Relaxed point defects in CaPr2Pd2 (C2/m)

Each is one defect in a periodic cell, named by the atoms that it adds and removes. Nearby atoms may have rearranged, and its site needn't be the most stable one. Unless it was free, the lattice is the bulk crystal's, which may come from another functional.

One interstitial H atom (Ca4HPd8Pr8, net moment 1.5 μB), relaxed in r2SCAN with the lattice free:
21
Lattice="7.0978 -2.0083 -0.0069 7.0956 6.017 -0.0009 3.8816 2.0124 9.601" pbc="T T T"
Ca 1.872 -0.004 0.008
Ca 8.975 1.998 0.013
Pd 7.093 -0.003 1.306
Pd 7.078 4.002 1.403
Pd 9.798 -0.014 2.266
Pd 9.797 4.016 2.295
Pr 4.689 0.002 3.132
Pr 11.732 1.997 3.099
Pr 7.858 6.042 3.537
Pr 7.863 1.975 3.55
H 6.782 -0.005 4.277
Pr 10.165 4.016 6.01
Pr 10.21 -0.011 6.054
Pr 6.335 4.013 6.484
Pr 13.423 6.007 6.502
Pd 8.288 1.998 7.263
Pd 8.283 6.021 7.278
Pd 11.002 2.017 8.144
Pd 10.975 6.006 8.21
Ca 9.094 4.008 9.574
Ca 16.204 6.02 9.582
